Relaxed structures from a DFT study of the reaction Si3H8(g) → SiH(SiH3)2* + H* (dissociative adsorption) at the two atoms of one dimer (bare Ge and bare Ge) on otherwise H-covered Ge(001)-2×1

They can include metastable forms and reference structures, such as a clean host or a free molecule. Learned potentials proposed many of the starting structures, and made any amorphous part.

A slab (Ge112H54Si3), relaxed in r2SCAN+rVV10 with the first 64 atoms held:
169
Lattice="16.001 0 0 0 16.001 0 0 0 27.5" pbc="T T F"
H 2 0.829 6
H 6 0.829 6
H 10.001 0.829 6
H 14.001 0.829 6
H 2 3.171 6
H 6 3.171 6
H 10.001 3.171 6
H 14.001 3.171 6
H 2 4.829 6
H 6 4.829 6
H 10.001 4.829 6
H 14.001 4.829 6
H 2 7.171 6
H 6 7.171 6
H 10.001 7.171 6
H 14.001 7.171 6
H 2 8.83 6
H 6 8.83 6
H 10.001 8.83 6
H 14.001 8.83 6
H 2 11.172 6
H 6 11.172 6
H 10.001 11.172 6
H 14.001 11.172 6
H 2 12.83 6
H 6 12.83 6
H 10.001 12.83 6
H 14.001 12.83 6
H 2 15.172 6
H 6 15.172 6
H 10.001 15.172 6
H 14.001 15.172 6
Ge 2 2 7
Ge 6 2 7
Ge 10.001 2 7
Ge 14.001 2 7
Ge 2 6 7
Ge 6 6 7
Ge 10.001 6 7
Ge 14.001 6 7
Ge 2 10.001 7
Ge 6 10.001 7
Ge 10.001 10.001 7
Ge 14.001 10.001 7
Ge 2 14.001 7
Ge 6 14.001 7
Ge 10.001 14.001 7
Ge 14.001 14.001 7
Ge 0 2 8.414
Ge 4 2 8.414
Ge 8.001 2 8.414
Ge 12.001 2 8.414
Ge 0 6 8.414
Ge 4 6 8.414
Ge 8.001 6 8.414
Ge 12.001 6 8.414
Ge 0 10.001 8.414
Ge 4 10.001 8.414
Ge 8.001 10.001 8.414
Ge 12.001 10.001 8.414
Ge 0 14.001 8.414
Ge 4 14.001 8.414
Ge 8.001 14.001 8.414
Ge 12.001 14.001 8.414
Ge 4.034 0 9.823
Ge 7.971 0 9.823
Ge 12.034 0 9.819
Ge 15.971 0 9.818
Ge 4.029 4 9.822
Ge 7.971 4.002 9.824
Ge 12.031 4.002 9.825
Ge 15.964 4.001 9.823
Ge 4.03 8 9.822
Ge 7.973 8.001 9.822
Ge 12.04 8 9.822
Ge 15.967 8.001 9.821
Ge 4.029 12.001 9.822
Ge 7.971 11.999 9.825
Ge 12.031 11.999 9.825
Ge 15.964 12 9.823
Ge 2 0 11.146
Ge 10.004 0 11.145
Ge 1.997 3.999 11.146
Ge 1.999 8 11.147
Ge 10.004 8 11.145
Ge 1.997 12.002 11.146
Ge 9.999 4.001 11.157
Ge 9.999 11.999 11.158
Ge 6.003 0 11.323
Ge 14.004 0 11.312
Ge 6 3.996 11.319
Ge 13.998 4.008 11.326
Ge 6.002 8 11.317
Ge 14.007 8 11.324
Ge 6 12.005 11.319
Ge 13.998 11.992 11.326
Ge 1.998 1.999 12.509
Ge 10.008 1.997 12.511
Ge 1.995 5.999 12.509
Ge 10.041 6.012 12.524
Ge 1.995 10.002 12.509
Ge 10.041 9.988 12.525
Ge 1.999 14.002 12.509
Ge 10.008 14.004 12.511
Ge 6.004 2.001 12.787
Ge 14 1.997 12.771
Ge 5.992 6.001 12.778
Ge 13.978 6.007 12.793
Ge 5.992 10 12.777
Ge 13.979 9.994 12.793
Ge 6.004 14 12.787
Ge 14.001 14.003 12.771
Ge 0.113 1.998 14.064
Ge 3.88 1.998 14.069
Ge 8.127 1.997 14.072
Ge 11.893 2.005 14.068
Ge 0.107 6.002 14.062
Ge 3.875 5.993 14.072
Ge 8.111 5.97 14.07
Ge 11.888 6.115 14.131
Ge 11.889 9.886 14.131
Ge 0.108 9.999 14.062
Ge 3.875 10.007 14.072
Ge 8.11 10.031 14.072
Ge 0.113 14.003 14.064
Ge 3.88 14.003 14.069
Ge 8.128 14.004 14.072
Ge 11.893 13.996 14.068
Ge 9.061 8 15.069
Ge 0.747 0 15.328
Ge 3.243 0 15.332
Ge 8.767 0 15.336
Ge 11.264 0 15.329
Ge 0.736 4 15.323
Ge 3.228 3.992 15.329
Ge 8.812 3.988 15.324
Ge 11.305 4.035 15.302
Ge 0.743 8 15.327
Ge 3.238 8 15.318
Ge 0.736 12 15.323
Ge 3.229 12.009 15.329
Ge 8.812 12.013 15.324
Ge 11.305 11.966 15.302
Ge 11.508 8.001 15.768
H 5.816 5.744 16.458
H 5.805 10.245 16.454
H 0.212 -0.001 16.77
H 3.779 0.001 16.774
H 8.23 -0.001 16.778
H 11.795 0.001 16.773
H 0.206 3.997 16.767
H 3.751 3.982 16.777
H 8.269 4.002 16.764
H 11.794 3.989 16.762
H 0.221 7.999 16.774
H 3.783 8.001 16.761
H 0.207 12.003 16.767
H 3.752 12.021 16.777
H 8.27 11.999 16.764
H 11.795 12.013 16.762
H 8.278 7.999 16.886
Si 6.031 6.034 17.897
Si 6.029 9.962 17.894
Si 7.295 7.999 18.066
H 6.737 4.901 18.542
H 6.735 11.101 18.529
H 4.724 6.246 18.567
H 4.725 9.751 18.572
H 8.185 8.001 19.257

A slab (Ge112H54Si3), relaxed in r2SCAN+rVV10 with the first 64 atoms held:
169
Lattice="16.001 0 0 0 16.001 0 0 0 27.5" pbc="T T F"
H 2 0.829 6
H 6 0.829 6
H 10.001 0.829 6
H 14.001 0.829 6
H 2 3.171 6
H 6 3.171 6
H 10.001 3.171 6
H 14.001 3.171 6
H 2 4.829 6
H 6 4.829 6
H 10.001 4.829 6
H 14.001 4.829 6
H 2 7.171 6
H 6 7.171 6
H 10.001 7.171 6
H 14.001 7.171 6
H 2 8.83 6
H 6 8.83 6
H 10.001 8.83 6
H 14.001 8.83 6
H 2 11.172 6
H 6 11.172 6
H 10.001 11.172 6
H 14.001 11.172 6
H 2 12.83 6
H 6 12.83 6
H 10.001 12.83 6
H 14.001 12.83 6
H 2 15.172 6
H 6 15.172 6
H 10.001 15.172 6
H 14.001 15.172 6
Ge 2 2 7
Ge 6 2 7
Ge 10.001 2 7
Ge 14.001 2 7
Ge 2 6 7
Ge 6 6 7
Ge 10.001 6 7
Ge 14.001 6 7
Ge 2 10.001 7
Ge 6 10.001 7
Ge 10.001 10.001 7
Ge 14.001 10.001 7
Ge 2 14.001 7
Ge 6 14.001 7
Ge 10.001 14.001 7
Ge 14.001 14.001 7
Ge 0 2 8.414
Ge 4 2 8.414
Ge 8.001 2 8.414
Ge 12.001 2 8.414
Ge 0 6 8.414
Ge 4 6 8.414
Ge 8.001 6 8.414
Ge 12.001 6 8.414
Ge 0 10.001 8.414
Ge 4 10.001 8.414
Ge 8.001 10.001 8.414
Ge 12.001 10.001 8.414
Ge 0 14.001 8.414
Ge 4 14.001 8.414
Ge 8.001 14.001 8.414
Ge 12.001 14.001 8.414
Ge 4.032 0 9.823
Ge 7.97 0 9.822
Ge 12.035 0 9.82
Ge 15.971 0 9.82
Ge 4.027 4 9.822
Ge 7.969 4.002 9.823
Ge 12.032 4.002 9.825
Ge 15.965 4.001 9.823
Ge 4.029 8 9.822
Ge 7.974 8 9.822
Ge 12.037 8 9.825
Ge 15.966 8.001 9.822
Ge 4.027 12.001 9.82
Ge 7.97 12 9.823
Ge 12.034 12 9.822
Ge 15.965 12 9.823
Ge 2 0.001 11.149
Ge 10.004 -0.001 11.144
Ge 1.997 4.001 11.149
Ge 1.997 8.001 11.148
Ge 1.997 12.001 11.148
Ge 10.002 12.003 11.148
Ge 9.998 4.002 11.154
Ge 10.003 8 11.152
Ge 6.002 0.001 11.321
Ge 5.998 3.995 11.317
Ge 13.999 4.007 11.326
Ge 6.003 7.999 11.314
Ge 14.004 8 11.328
Ge 5.997 12.007 11.314
Ge 13.999 11.994 11.325
Ge 14.005 15.999 11.317
Ge 1.999 2.001 12.512
Ge 10.005 1.996 12.508
Ge 1.994 6.001 12.512
Ge 10.033 6.006 12.53
Ge 1.995 10.001 12.511
Ge 10.035 9.999 12.517
Ge 1.999 14.001 12.511
Ge 10.008 14.003 12.51
Ge 6.002 2 12.786
Ge 14.003 1.998 12.774
Ge 5.985 5.999 12.775
Ge 13.981 6.002 12.796
Ge 5.983 10.002 12.768
Ge 13.981 9.999 12.794
Ge 6 14.002 12.783
Ge 14 14 12.778
Ge 0.116 2.001 14.07
Ge 3.881 2 14.072
Ge 8.126 1.996 14.069
Ge 11.889 2.001 14.062
Ge 0.109 6.002 14.068
Ge 3.874 6 14.073
Ge 8.102 5.95 14.073
Ge 11.887 6.095 14.129
Ge 11.883 9.905 14.121
Ge 0.109 10 14.066
Ge 3.875 10.002 14.073
Ge 8.103 10.049 14.051
Ge 0.116 14.001 14.069
Ge 3.881 14.002 14.07
Ge 8.124 14.004 14.065
Ge 11.887 13.993 14.073
Ge 9.02 8.006 15.045
Ge 0.751 0 15.33
Ge 3.246 0 15.332
Ge 11.258 0 15.327
Ge 0.747 4.003 15.331
Ge 3.243 3.999 15.334
Ge 8.799 3.976 15.343
Ge 11.298 4.02 15.31
Ge 0.745 8.001 15.331
Ge 3.241 8.001 15.333
Ge 0.747 11.999 15.329
Ge 3.242 12.004 15.331
Ge 8.787 12.017 15.331
Ge 11.284 11.969 15.316
Ge 8.763 15.999 15.331
Ge 11.469 8.004 15.705
H 0.217 -0.001 16.773
H 3.782 0 16.774
H 11.789 0.005 16.771
H 0.213 4 16.774
H 3.782 4.002 16.775
H 8.233 3.987 16.775
H 11.816 3.956 16.759
H 0.215 8.002 16.775
H 3.782 8.002 16.774
H 8.184 8.008 16.798
H 0.214 12 16.773
H 3.776 12.008 16.774
H 8.216 12.002 16.76
H 11.78 12.006 16.774
H 8.224 15.998 16.773
H 10.206 5.666 17.805
H 9.478 9.766 17.827
Si 8.859 8.452 18.118
H 13.436 6.734 18.164
Si 10.32 6.758 18.807
H 12.654 8.927 18.863
H 7.678 8.652 19.003
Si 12.537 7.466 19.089
H 9.767 6.233 20.09
H 12.961 7.174 20.487

A slab (Ge112H54Si3), relaxed in r2SCAN+rVV10 with the first 64 atoms held:
169
Lattice="16.001 0 0 0 16.001 0 0 0 27.5" pbc="T T F"
H 2 0.829 6
H 6 0.829 6
H 10.001 0.829 6
H 14.001 0.829 6
H 2 3.171 6
H 6 3.171 6
H 10.001 3.171 6
H 14.001 3.171 6
H 2 4.829 6
H 6 4.829 6
H 10.001 4.829 6
H 14.001 4.829 6
H 2 7.171 6
H 6 7.171 6
H 10.001 7.171 6
H 14.001 7.171 6
H 2 8.83 6
H 6 8.83 6
H 10.001 8.83 6
H 14.001 8.83 6
H 2 11.172 6
H 6 11.172 6
H 10.001 11.172 6
H 14.001 11.172 6
H 2 12.83 6
H 6 12.83 6
H 10.001 12.83 6
H 14.001 12.83 6
H 2 15.172 6
H 6 15.172 6
H 10.001 15.172 6
H 14.001 15.172 6
Ge 2 2 7
Ge 6 2 7
Ge 10.001 2 7
Ge 14.001 2 7
Ge 2 6 7
Ge 6 6 7
Ge 10.001 6 7
Ge 14.001 6 7
Ge 2 10.001 7
Ge 6 10.001 7
Ge 10.001 10.001 7
Ge 14.001 10.001 7
Ge 2 14.001 7
Ge 6 14.001 7
Ge 10.001 14.001 7
Ge 14.001 14.001 7
Ge 0 2 8.414
Ge 4 2 8.414
Ge 8.001 2 8.414
Ge 12.001 2 8.414
Ge 0 6 8.414
Ge 4 6 8.414
Ge 8.001 6 8.414
Ge 12.001 6 8.414
Ge 0 10.001 8.414
Ge 4 10.001 8.414
Ge 8.001 10.001 8.414
Ge 12.001 10.001 8.414
Ge 0 14.001 8.414
Ge 4 14.001 8.414
Ge 8.001 14.001 8.414
Ge 12.001 14.001 8.414
Ge 4.032 0 9.823
Ge 7.971 0 9.823
Ge 12.034 0 9.822
Ge 15.97 0 9.821
Ge 4.027 4 9.821
Ge 7.971 4.001 9.823
Ge 12.035 4 9.822
Ge 15.964 4.002 9.825
Ge 4.027 8 9.821
Ge 7.974 8.001 9.821
Ge 12.038 8 9.824
Ge 15.965 8 9.823
Ge 4.027 12.001 9.82
Ge 7.971 12 9.823
Ge 12.034 12 9.823
Ge 15.964 12 9.823
Ge 2 0 11.149
Ge 10.004 -0.001 11.149
Ge 1.997 4.001 11.149
Ge 10.004 3.997 11.149
Ge 1.997 8 11.149
Ge 10.004 7.998 11.147
Ge 1.996 12.001 11.147
Ge 10.002 12.001 11.152
Ge 6.002 -0.001 11.321
Ge 14.003 0.001 11.32
Ge 5.997 3.995 11.314
Ge 13.998 4.01 11.329
Ge 6.001 8 11.31
Ge 14.004 8.001 11.329
Ge 5.998 12.007 11.314
Ge 13.998 11.994 11.327
Ge 1.998 2.001 12.511
Ge 10.008 1.998 12.512
Ge 1.997 6 12.514
Ge 10.04 6 12.515
Ge 1.994 10.001 12.51
Ge 10.042 9.994 12.519
Ge 1.999 14.001 12.512
Ge 10.006 14.001 12.514
Ge 6.001 2 12.783
Ge 13.998 2.002 12.779
Ge 5.986 6.001 12.768
Ge 13.974 6.005 12.8
Ge 5.985 10.001 12.765
Ge 13.977 9.998 12.797
Ge 6.002 14.001 12.785
Ge 13.999 14.001 12.779
Ge 8.11 5.962 14.043
Ge 8.105 10.046 14.047
Ge 0.115 2.001 14.07
Ge 3.881 1.999 14.07
Ge 8.122 1.998 14.067
Ge 11.886 2.011 14.077
Ge 0.108 6.003 14.066
Ge 3.88 5.999 14.077
Ge 11.877 6.115 14.134
Ge 11.883 9.891 14.133
Ge 0.109 10.001 14.065
Ge 3.877 10.003 14.068
Ge 0.116 14.001 14.07
Ge 3.882 14.001 14.071
Ge 8.123 14.002 14.073
Ge 11.887 13.994 14.075
Ge 9.029 8.004 15.042
Ge 0.75 0 15.33
Ge 3.246 0 15.332
Ge 8.761 0.001 15.333
Ge 11.257 0.001 15.331
Ge 0.746 4.004 15.328
Ge 3.242 3.997 15.332
Ge 8.786 3.991 15.327
Ge 11.284 4.039 15.314
Ge 0.746 8.002 15.328
Ge 3.242 8.004 15.328
Ge 0.749 11.998 15.329
Ge 3.244 12.002 15.331
Ge 8.792 12.01 15.335
Ge 11.289 11.966 15.312
Ge 11.477 8.008 15.759
H 7.963 8.085 16.631
H 0.217 0 16.774
H 3.783 0.001 16.774
H 8.221 0.002 16.775
H 11.784 0.001 16.777
H 0.216 4 16.773
H 3.773 3.992 16.777
H 8.215 4.005 16.759
H 11.773 3.997 16.775
H 0.22 8.002 16.774
H 3.778 8.015 16.772
H 0.217 11.999 16.773
H 3.784 11.998 16.773
H 8.223 11.98 16.767
H 11.786 12.012 16.77
H 5.683 5.828 17.568
H 9.291 6.393 17.746
Si 8.322 7.485 18.01
H 10.081 10.099 18.26
Si 6.259 6.606 18.693
H 5.342 7.707 19.072
Si 9.262 9.28 19.185
H 8.162 10.103 19.747
H 6.477 5.716 19.862
H 10.103 8.759 20.29
